Relaxed structures from a DFT study of an O vacancy near the interface of orthorhombic Hf0.5Zr0.5O2(100) on amorphous SiO2

They can include metastable forms and reference structures, such as a clean host or a free molecule. Learned potentials proposed many of the starting structures, and made any amorphous part.

A periodic cell (Hf25O173Si37Zr25), relaxed in HSE06:
260
Lattice="11.3069 0 0 0.0483 11.343 0 0 0 25.8547" pbc="T T T"
O 9.711 7.955 0.029
O 2.986 5.844 0.111
O 11.201 10.231 0.061
O 6.721 1.045 0.169
O 9.28 1.923 0.293
O 0.389 6.769 0.317
O 4.998 7.581 0.257
O 7.291 8.842 0.254
O 2.465 10.888 0.366
Zr 2.419 1.825 0.972
Zr 9.104 4.128 0.966
Hf 1.102 4.953 0.971
Hf 3.574 9.238 1.039
Zr 11.299 8.577 1.221
Zr 4.692 5.713 1.323
Zr 6.828 10.682 1.283
Hf 10.451 0.607 1.437
Hf 5.916 2.808 1.364
Hf 8.23 7.393 1.408
O 4.249 1.655 1.786
O 8.785 10.76 1.754
O 10.897 3.724 1.853
O 6.604 6.191 1.875
O 1.859 8.456 1.887
O 7.667 3.342 2.437
O 5.319 10.119 2.416
O 0.91 1.107 2.458
O 1.996 3.417 2.457
O 3.194 5.614 2.648
O 8.892 5.614 2.596
O 9.898 7.938 2.573
O 4.13 7.996 2.71
O 11.022 10.241 2.694
O 6.471 1.042 2.759
O 5.264 4.105 2.947
O 0.698 6.164 2.94
O 7.48 8.703 2.954
O 3.005 10.809 3.043
O 9.78 1.643 3.1
Zr 4.593 0.534 3.62
Zr 0.24 2.858 3.627
Zr 2.424 7.348 3.628
Zr 7.058 5.142 3.666
Zr 9.261 9.708 3.729
Hf 7.94 1.825 4.026
Hf 3.409 4.106 4.021
Hf 10.307 6.313 4.027
Hf 5.645 8.621 3.973
Hf 1.253 10.901 3.986
O 3.522 2.026 4.475
O 10.343 4.261 4.531
O 5.834 6.56 4.473
O 1.259 8.819 4.508
O 8.105 11.119 4.537
O 0.511 1.3 5.029
O 5.063 10.37 5.038
O 7.294 3.577 5.054
O 2.755 5.835 5.122
O 9.575 8.111 5.06
O 1.678 3.57 5.236
O 8.473 5.842 5.227
O 3.959 8.095 5.29
O 10.713 10.395 5.277
O 6.203 1.312 5.354
O 4.698 4.29 5.696
O 0.193 6.556 5.718
O 6.977 8.849 5.672
O 2.475 11.115 5.723
O 9.178 2.048 5.753
Zr 2.31 1.818 6.286
Zr 9.106 4.098 6.304
Zr 4.577 6.362 6.289
Zr 0.076 8.652 6.273
Zr 6.856 10.906 6.295
Hf 10.363 0.652 6.614
Hf 8.123 7.45 6.595
Hf 3.649 9.702 6.62
Hf 5.853 2.902 6.665
Hf 1.362 5.156 6.662
O 6.426 6.27 7.114
O 1.92 8.595 7.14
O 4.13 1.779 7.197
O 10.941 4.013 7.176
O 8.675 10.871 7.188
O 0.822 1.161 7.593
O 9.894 7.982 7.643
O 7.621 3.461 7.716
O 3.144 5.688 7.689
O 5.405 10.262 7.658
O 8.772 5.715 7.844
O 11.032 10.243 7.828
O 1.985 3.422 7.941
O 4.267 8.01 7.881
O 6.516 1.189 7.991
O 0.758 6.299 8.34
O 7.522 8.602 8.323
O 9.772 1.791 8.42
O 5.241 3.998 8.414
O 3.07 10.856 8.374
Zr 6.94 5.247 8.913
Zr 2.5 7.457 8.883
Zr 9.224 9.763 8.887
Zr 4.742 0.665 8.966
Zr 0.178 2.907 8.95
Hf 1.221 10.848 9.146
Hf 10.211 6.445 9.181
Hf 5.705 8.733 9.291
Hf 7.933 1.952 9.352
Hf 3.424 4.063 9.352
O 5.709 6.64 9.687
O 1.217 8.797 9.656
O 10.322 4.384 9.83
O 3.543 1.997 10.001
O 8.309 11.307 9.98
O 0.646 1.243 10.099
O 9.607 8.184 10.231
O 5.17 10.496 10.248
O 2.736 5.853 10.254
O 7.308 3.734 10.406
O 8.418 6 10.399
O 10.72 10.406 10.363
O 6.201 1.482 10.637
O 1.61 3.569 10.63
O 3.898 8.229 10.552
O 7.028 8.99 10.941
O 4.67 4.336 11.046
O 11.32 6.584 11.009
O 9.164 2.242 11.141
O 2.27 10.873 11.117
Zr 4.46 6.433 11.447
Zr 0.13 8.694 11.444
Zr 2.175 1.575 11.514
Zr 9.045 4.305 11.491
Hf 9.977 0.437 11.665
Zr 6.739 10.994 11.686
Hf 8.236 7.588 11.832
Hf 1.229 5.29 11.851
Hf 5.904 3.073 12.109
O 6.388 6.413 12.152
O 1.819 8.272 12.287
Hf 3.351 9.532 12.308
O 10.861 4.015 12.521
O 0.267 1.508 12.595
O 8.451 11.158 12.6
O 3.004 5.841 12.826
O 9.893 8.213 12.879
O 10.96 10.359 12.941
O 3.458 1.012 12.969
O 8.781 5.835 12.985
O 6.072 1.297 13.138
O 5.165 10.421 13.08
O 7.451 3.844 13.222
O 4.621 7.769 13.179
O 1.886 3.294 13.276
Si 0.274 2.888 13.413
O 7.293 8.32 13.525
O 4.523 3.44 13.567
Si 6.112 7.273 13.566
Si 4.782 0.531 13.781
O 0.802 5.872 13.772
Si 10.337 9.306 14.018
Si 7.814 5.187 14.137
O 2.713 9.882 14.176
Si 2.278 6.144 14.318
Si 3.16 3.527 14.383
O 6.494 6.057 14.609
O 0.31 8.751 14.813
O 11.027 2.673 14.865
O 9.21 9.615 15.134
O 2.893 4.908 15.168
O 2.533 7.461 15.19
Si 1.88 8.948 15.175
O 4.748 0.68 15.408
O 2.86 2.373 15.481
O 8.694 5.002 15.475
O 0.356 0.295 15.995
Si 11.054 1.767 16.2
Si 4.095 1.836 16.369
O 9.525 7.36 16.447
O 5.059 3.145 16.537
O 9.504 1.577 16.611
Si 9.224 8.948 16.626
Si 9.409 5.775 16.717
O 1.794 9.556 16.693
O 10.8 5.016 17.052
Si 0.557 10.491 17.153
O 0.536 2.637 17.309
O 7.489 3.058 17.344
O 7.801 9.147 17.425
O 10.463 9.678 17.394
Si 6.029 3.573 17.755
O 3.665 1.401 17.876
Si 8.7 2.164 17.877
Si 11.081 3.815 18.117
O 6.083 5.152 18.137
O 8.619 5.57 18.093
O 0.874 11.308 18.517
O 8.102 0.937 18.722
O 9.736 3.102 18.707
Si 7.09 8.908 18.891
Si 7.325 5.803 18.989
O 5.54 2.75 19.054
O 5.48 9.059 19.185
Si 4.238 1.843 19.347
O 0.665 4.326 19.334
O 7.311 7.371 19.286
O 1.297 6.883 19.695
O 7.812 9.937 19.905
Si 8.471 0.036 20.004
Si 0.336 10.916 19.989
O 4.691 0.525 20.138
O 0.583 9.344 20.085
O 10.09 11.211 20.113
O 3.288 2.646 20.402
O 7.453 5.04 20.398
Si 1.173 5.419 20.374
O 3.112 8.696 20.42
Si 1.578 8.208 20.583
Si 4.716 8.783 20.611
O 2.642 5.078 20.915
O 1.01 0.396 21.157
O 8.011 0.829 21.308
O 5.079 4.33 21.258
Si 3.561 3.884 21.445
O 5.237 7.441 21.356
Si 4.691 0.154 21.717
Si 6.598 4.592 21.686
O 0.204 5.506 21.672
O 5.082 9.932 21.696
O 1.109 7.911 22.109
O 7.253 3.233 22.233
O 3.274 0.396 22.396
Si 7.25 1.643 22.435
O 5.752 1.056 22.535
Si 1.699 0.605 22.585
O 6.554 5.752 22.817
Si 0.492 6.595 22.845
Si 5.515 6.997 22.889
O 3.325 3.648 23.037
O 1.382 2.075 23.179
O 4.145 6.617 23.637
O 10.444 6.753 23.703
O 1.242 10.873 23.696
O 8.077 1.411 23.808
O 6.202 8.186 23.765
O 1.659 6.164 23.858
Si 2.476 2.822 24.149
Si 2.896 6.848 24.666
O 3.326 1.753 24.994
O 2.723 8.366 25.187
Si 7.895 1.908 25.306
Si 10.22 6.427 25.29
Si 5.904 8.624 25.276
Si 1.144 11.066 25.283
O 1.816 3.535 25.502
O 10.687 4.791 25.554
O 5.216 10.045 25.648
O 7.355 3.401 25.666
O 0.588 1.187 25.794
O 8.651 5.886 25.829

A periodic cell (Hf25O173Si37Zr25), relaxed in HSE06:
260
Lattice="11.3069 0 0 0.0483 11.343 0 0 0 25.8547" pbc="T T T"
O 9.702 7.945 0.034
O 3.002 5.815 0.13
O 5.257 7.205 0.052
O 11.195 10.248 0.069
O 6.729 0.964 0.183
O 7.311 8.817 0.226
O 9.268 1.902 0.302
O 0.379 6.773 0.347
O 2.432 10.965 0.363
Zr 2.422 1.86 0.958
Zr 9.105 4.107 0.973
Hf 1.105 4.956 0.958
Zr 11.277 8.584 1.227
Hf 3.519 9.422 1.195
Zr 4.73 5.658 1.307
Zr 6.846 10.595 1.301
Hf 5.923 2.754 1.391
Hf 8.217 7.363 1.407
Hf 10.451 0.617 1.457
O 4.237 1.604 1.792
O 10.903 3.701 1.849
O 8.794 10.756 1.77
O 1.824 8.487 1.935
O 6.623 6.161 1.953
O 0.929 1.102 2.466
O 7.683 3.324 2.457
O 2.005 3.434 2.451
O 5.313 10.148 2.461
O 8.915 5.591 2.599
O 9.879 7.93 2.577
O 3.24 5.621 2.675
O 4.156 7.995 2.658
O 11.018 10.239 2.707
O 6.468 1.047 2.783
O 7.457 8.735 2.915
O 5.279 4.058 2.978
O 0.714 6.152 2.954
O 3.004 10.754 3.013
O 9.79 1.638 3.119
Zr 4.618 0.54 3.647
Zr 0.255 2.855 3.631
Zr 2.442 7.337 3.612
Zr 7.067 5.119 3.69
Zr 9.261 9.702 3.737
Hf 7.949 1.817 4.04
Hf 3.42 4.106 4.029
Hf 10.316 6.3 4.028
Hf 5.642 8.606 3.981
Hf 1.251 10.887 3.995
O 3.509 2.015 4.471
O 10.349 4.247 4.538
O 5.841 6.555 4.496
O 1.266 8.807 4.527
O 8.106 11.112 4.545
O 0.515 1.291 5.036
O 7.3 3.554 5.083
O 2.755 5.832 5.136
O 9.575 8.1 5.061
O 5.062 10.355 5.05
O 1.683 3.564 5.24
O 8.48 5.828 5.234
O 3.956 8.088 5.273
O 10.719 10.386 5.281
O 6.188 1.296 5.359
O 4.701 4.281 5.709
O 0.186 6.541 5.732
O 6.988 8.841 5.662
O 2.489 11.109 5.71
O 9.182 2.036 5.769
Zr 2.312 1.813 6.289
Zr 9.115 4.087 6.317
Zr 4.579 6.356 6.294
Zr 0.083 8.637 6.276
Zr 6.859 10.895 6.304
Hf 10.37 0.642 6.622
Hf 8.127 7.438 6.6
Hf 3.65 9.693 6.622
Hf 5.858 2.893 6.678
Hf 1.368 5.149 6.669
O 6.431 6.259 7.123
O 1.925 8.585 7.147
O 4.132 1.77 7.2
O 10.948 4.002 7.184
O 8.679 10.861 7.191
O 0.831 1.149 7.599
O 9.895 7.973 7.648
O 7.629 3.452 7.732
O 3.15 5.677 7.701
O 5.407 10.252 7.663
O 11.037 10.233 7.834
O 1.99 3.413 7.945
O 8.777 5.706 7.85
O 4.274 8 7.874
O 6.52 1.18 7.995
O 0.764 6.293 8.347
O 7.523 8.596 8.321
O 9.779 1.78 8.428
O 5.247 3.986 8.422
O 3.072 10.846 8.372
Zr 6.946 5.239 8.921
Zr 2.506 7.45 8.888
Zr 9.228 9.755 8.891
Zr 4.745 0.657 8.971
Zr 0.183 2.901 8.958
Hf 10.216 6.438 9.186
Hf 1.225 10.841 9.152
Hf 5.709 8.726 9.295
Hf 7.937 1.946 9.361
Hf 3.427 4.058 9.357
O 5.713 6.634 9.691
O 1.222 8.79 9.661
O 10.326 4.377 9.835
O 3.544 1.989 10.002
O 8.312 11.3 9.981
O 0.646 1.235 10.109
O 9.611 8.177 10.234
O 2.739 5.848 10.261
O 5.173 10.49 10.252
O 7.312 3.728 10.417
O 8.423 5.994 10.404
O 10.723 10.399 10.367
O 6.205 1.476 10.641
O 1.614 3.563 10.632
O 3.902 8.222 10.55
O 7.034 8.985 10.94
O 11.324 6.578 11.015
O 9.169 2.237 11.146
O 4.673 4.331 11.05
O 2.277 10.87 11.12
Zr 0.136 8.688 11.448
Zr 2.18 1.572 11.519
Zr 9.05 4.301 11.499
Zr 4.464 6.427 11.451
Hf 9.988 0.434 11.669
Zr 6.746 10.989 11.689
Hf 8.241 7.584 11.835
Hf 1.235 5.286 11.857
Hf 5.912 3.072 12.115
O 6.392 6.409 12.155
O 1.826 8.268 12.289
Hf 3.358 9.528 12.312
O 10.867 4.013 12.526
O 0.273 1.507 12.607
O 8.459 11.152 12.6
O 3.009 5.841 12.832
O 9.897 8.212 12.882
O 10.969 10.356 12.943
O 3.467 1.016 12.97
O 8.786 5.834 12.989
O 6.081 1.295 13.142
O 5.17 10.422 13.084
O 7.458 3.843 13.231
O 4.626 7.769 13.179
O 1.894 3.3 13.274
Si 0.283 2.89 13.421
O 7.297 8.32 13.525
O 4.532 3.443 13.572
Si 6.117 7.272 13.569
Si 4.789 0.532 13.785
O 0.807 5.874 13.775
Si 10.342 9.305 14.02
Si 7.821 5.187 14.145
O 2.717 9.883 14.176
Si 2.282 6.147 14.323
Si 3.166 3.532 14.384
O 6.5 6.058 14.614
O 0.315 8.75 14.816
O 11.048 2.689 14.878
O 9.214 9.618 15.134
O 2.898 4.911 15.172
O 2.538 7.465 15.193
Si 1.884 8.952 15.178
O 4.752 0.687 15.41
O 2.86 2.375 15.476
O 8.703 5.008 15.482
O 0.363 0.31 16.004
Si 11.062 1.783 16.214
Si 4.095 1.844 16.368
O 5.056 3.157 16.535
O 9.528 7.368 16.453
O 9.509 1.595 16.61
Si 9.228 8.956 16.628
Si 9.411 5.784 16.728
O 1.797 9.565 16.694
O 10.801 5.025 17.07
Si 0.561 10.5 17.156
O 0.536 2.649 17.332
O 7.485 3.07 17.336
O 7.805 9.162 17.423
O 10.467 9.688 17.393
Si 6.026 3.585 17.754
O 3.658 1.412 17.872
Si 8.694 2.176 17.873
Si 11.073 3.825 18.139
O 6.081 5.161 18.143
O 8.615 5.579 18.1
O 0.876 11.312 18.522
O 8.091 0.945 18.709
O 9.724 3.109 18.714
Si 7.086 8.923 18.885
O 5.537 2.757 19.049
Si 7.321 5.816 18.996
O 5.473 9.077 19.158
Si 4.232 1.856 19.341
O 7.308 7.387 19.281
O 0.638 4.336 19.37
O 1.265 6.895 19.709
O 7.801 9.955 19.904
Si 8.458 0.055 19.999
Si 0.323 10.926 19.99
O 4.679 0.537 20.13
O 0.559 9.353 20.096
O 10.079 11.233 20.108
O 3.282 2.659 20.396
O 7.455 5.057 20.407
Si 1.177 5.432 20.393
O 3.097 8.71 20.393
Si 1.565 8.223 20.586
Si 4.703 8.795 20.582
O 2.669 5.103 20.876
O 1.001 0.405 21.156
O 8.001 0.862 21.296
O 5.089 4.324 21.254
O 5.235 7.452 21.31
Si 3.565 3.903 21.43
Si 4.683 0.162 21.707
Si 6.597 4.613 21.698
O 0.262 5.506 21.73
O 5.067 9.941 21.671
O 1.117 7.936 22.119
O 7.251 3.255 22.259
O 3.268 0.397 22.396
Si 7.24 1.66 22.436
O 5.742 1.068 22.524
Si 1.695 0.616 22.579
O 6.533 5.785 22.813
Si 0.522 6.625 22.883
Si 5.499 7.04 22.86
O 3.309 3.68 23.02
O 1.381 2.087 23.171
O 4.099 6.676 23.563
O 10.453 6.76 23.715
O 6.177 8.264 23.697
O 1.225 10.894 23.699
O 8.058 1.401 23.811
O 1.666 6.257 23.939
Si 2.476 2.842 24.132
Si 2.961 6.877 24.723
O 3.333 1.78 24.98
Si 7.879 1.862 25.32
Si 10.218 6.422 25.297
O 2.869 8.364 25.34
Si 5.915 8.501 25.266
Si 1.106 11.114 25.278
O 1.805 3.548 25.481
O 10.689 4.79 25.559
O 7.328 3.35 25.695
O 0.555 1.229 25.797
O 8.648 5.866 25.834
O 5.172 9.865 25.769

A periodic cell (Hf25O173Si37Zr25, charge -1, net moment 1 μB), relaxed in HSE06:
260
Lattice="11.3069 0 0 0.0483 11.343 0 0 0 25.8547" pbc="T T T"
O 2.983 5.821 0.082
O 9.712 7.934 0.076
O 11.214 10.208 0.078
O 6.741 0.986 0.203
O 4.985 7.548 0.241
O 9.293 1.894 0.266
O 0.406 6.771 0.303
O 7.3 8.787 0.259
O 2.481 10.87 0.369
Zr 9.116 4.108 0.929
Zr 2.418 1.824 0.977
Hf 1.105 4.96 0.985
Hf 3.584 9.214 1.027
Zr 4.678 5.662 1.304
Zr 11.28 8.556 1.251
Zr 6.842 10.599 1.324
Hf 10.457 0.614 1.445
Hf 5.922 2.774 1.373
Hf 8.211 7.324 1.468
O 4.242 1.631 1.786
O 10.935 3.66 1.809
O 6.593 6.142 1.802
O 8.81 10.78 1.763
O 1.863 8.448 1.874
O 7.664 3.32 2.436
O 5.259 10.124 2.401
O 0.919 1.102 2.463
O 2.013 3.409 2.465
O 9.01 5.513 2.498
O 3.156 5.618 2.623
O 9.871 7.947 2.617
O 4.128 7.984 2.708
O 11.027 10.241 2.705
O 6.467 1.023 2.784
O 5.224 4.105 2.907
O 0.672 6.175 2.929
O 7.434 8.857 2.893
O 9.783 1.645 3.111
O 2.988 10.811 3.073
Zr 4.582 0.532 3.616
Zr 0.236 2.865 3.619
Zr 7.093 5.191 3.625
Zr 2.412 7.349 3.615
Zr 9.252 9.737 3.722
Hf 7.931 1.851 4.029
Hf 3.416 4.112 4.006
Hf 10.262 6.325 4.021
Hf 5.635 8.62 3.972
Hf 1.245 10.91 3.995
O 3.52 2.032 4.481
O 10.354 4.256 4.533
O 5.79 6.581 4.493
O 1.249 8.823 4.509
O 8.117 11.144 4.562
O 0.512 1.311 5.036
O 5.068 10.375 5.04
O 7.305 3.59 5.09
O 2.755 5.843 5.111
O 9.559 8.136 5.077
O 1.682 3.579 5.242
O 8.514 5.837 5.262
O 3.933 8.118 5.291
O 10.713 10.407 5.286
O 6.2 1.324 5.366
O 4.69 4.293 5.701
O 0.189 6.566 5.708
O 6.978 8.856 5.667
O 2.471 11.126 5.74
O 9.184 2.053 5.762
Zr 2.315 1.833 6.281
Zr 9.107 4.097 6.301
Zr 4.584 6.371 6.26
Zr 0.072 8.655 6.262
Zr 6.859 10.917 6.288
Hf 10.367 0.66 6.611
Hf 1.36 5.167 6.647
Hf 8.126 7.455 6.586
Hf 3.649 9.713 6.616
Hf 5.867 2.922 6.654
O 6.428 6.276 7.122
O 1.915 8.61 7.148
O 4.135 1.792 7.203
O 10.949 4.024 7.187
O 8.674 10.883 7.202
O 0.822 1.172 7.597
O 7.627 3.471 7.74
O 3.137 5.699 7.686
O 9.892 7.991 7.651
O 5.405 10.275 7.659
O 11.032 10.25 7.833
O 1.99 3.43 7.945
O 8.77 5.727 7.861
O 4.267 8.025 7.886
O 6.522 1.2 7.998
O 0.755 6.313 8.339
O 7.521 8.615 8.329
O 9.774 1.801 8.433
O 5.245 4.014 8.419
O 3.073 10.867 8.385
Zr 0.181 2.919 8.944
Zr 6.941 5.262 8.909
Zr 2.498 7.465 8.869
Zr 9.226 9.772 8.882
Zr 4.743 0.68 8.956
Hf 1.221 10.858 9.139
Hf 10.21 6.457 9.178
Hf 3.426 4.081 9.338
Hf 5.704 8.748 9.285
Hf 7.932 1.968 9.351
O 5.709 6.657 9.697
O 1.222 8.807 9.665
O 10.324 4.395 9.839
O 3.548 2.013 10.006
O 8.316 11.32 9.996
O 0.654 1.252 10.099
O 9.607 8.195 10.238
O 5.178 10.511 10.246
O 2.738 5.867 10.255
O 7.306 3.748 10.418
O 8.418 6.013 10.409
O 10.722 10.417 10.365
O 6.204 1.497 10.641
O 1.609 3.582 10.632
O 3.898 8.245 10.565
O 11.324 6.597 11.012
O 7.026 9.001 10.953
O 4.668 4.35 11.05
O 2.274 10.883 11.123
O 9.162 2.255 11.151
Zr 4.463 6.446 11.445
Zr 0.131 8.706 11.44
Zr 2.178 1.589 11.505
Zr 9.047 4.318 11.491
Hf 9.968 0.447 11.661
Zr 6.742 11.007 11.681
Hf 1.231 5.301 11.845
Hf 8.235 7.599 11.832
Hf 5.906 3.086 12.099
O 6.391 6.417 12.16
O 1.813 8.288 12.303
Hf 3.35 9.541 12.303
O 10.863 4.029 12.526
O 0.265 1.518 12.593
O 8.45 11.167 12.61
O 3.002 5.854 12.827
O 9.895 8.221 12.883
O 10.958 10.372 12.944
O 3.454 1.03 12.974
O 8.783 5.845 12.993
O 6.071 1.309 13.139
O 5.16 10.433 13.078
O 7.45 3.85 13.228
O 4.623 7.773 13.189
O 1.887 3.306 13.275
Si 0.276 2.898 13.407
O 7.296 8.324 13.536
O 4.527 3.454 13.572
Si 6.114 7.278 13.571
Si 4.779 0.543 13.775
O 0.8 5.883 13.773
Si 10.336 9.316 14.015
Si 7.814 5.192 14.137
O 2.718 9.894 14.184
Si 2.276 6.157 14.315
Si 3.161 3.541 14.378
O 6.497 6.063 14.619
O 0.307 8.769 14.823
O 11.036 2.684 14.864
O 9.207 9.617 15.136
O 2.892 4.92 15.167
O 2.527 7.47 15.196
Si 1.88 8.961 15.176
O 4.745 0.688 15.406
O 2.859 2.388 15.481
O 8.695 5.001 15.478
O 0.355 0.3 15.992
Si 11.059 1.775 16.194
Si 4.09 1.842 16.364
O 5.062 3.145 16.542
O 9.528 7.358 16.454
O 9.508 1.587 16.605
Si 9.224 8.947 16.622
Si 9.409 5.772 16.717
O 1.791 9.566 16.7
O 10.801 5.016 17.058
Si 0.551 10.498 17.154
O 0.54 2.64 17.308
O 7.49 3.047 17.357
O 7.799 9.139 17.422
O 10.457 9.683 17.395
Si 6.029 3.562 17.763
O 3.656 1.405 17.87
Si 8.708 2.158 17.88
Si 11.085 3.814 18.12
O 6.082 5.141 18.145
O 8.619 5.56 18.093
O 0.849 11.327 18.516
O 8.126 0.92 18.719
O 9.741 3.096 18.711
Si 7.09 8.895 18.886
Si 7.327 5.79 18.992
O 5.539 2.731 19.057
O 5.479 9.04 19.176
Si 4.229 1.833 19.344
O 0.665 4.321 19.339
O 7.318 7.36 19.285
O 1.311 6.871 19.691
O 7.805 9.926 19.901
Si 8.471 0.021 20.009
O 0.607 9.337 20.042
Si 0.335 10.908 19.99
O 4.668 0.505 20.125
O 10.086 11.174 20.14
O 3.285 2.638 20.401
O 7.455 5.024 20.398
Si 1.173 5.414 20.382
O 3.121 8.68 20.427
Si 1.583 8.201 20.577
Si 4.725 8.767 20.611
O 2.639 5.064 20.924
O 1.005 0.377 21.165
O 7.998 0.818 21.302
O 5.08 4.313 21.255
O 5.255 7.428 21.348
Si 3.561 3.872 21.453
Si 4.681 0.139 21.709
Si 6.599 4.574 21.688
O 0.192 5.517 21.667
O 5.098 9.922 21.685
O 1.086 7.924 22.093
O 7.258 3.217 22.23
O 3.266 0.362 22.39
Si 7.24 1.627 22.439
O 5.734 1.058 22.513
Si 1.695 0.587 22.598
O 6.559 5.735 22.813
Si 0.481 6.607 22.845
Si 5.522 6.981 22.888
O 3.328 3.631 23.039
O 1.385 2.065 23.172
O 4.145 6.597 23.613
O 10.442 6.772 23.708
O 1.238 10.857 23.706
O 8.051 1.372 23.811
O 1.665 6.165 23.826
O 6.208 8.166 23.76
Si 2.474 2.809 24.157
Si 2.899 6.838 24.652
O 3.321 1.731 24.986
O 2.732 8.357 25.159
Si 7.887 1.858 25.32
Si 10.213 6.429 25.299
Si 5.917 8.586 25.281
Si 1.153 11.041 25.3
O 1.816 3.525 25.5
O 10.701 4.798 25.549
O 5.234 10.01 25.647
O 7.342 3.354 25.661
O 0.601 1.168 25.794
O 8.644 5.873 25.788
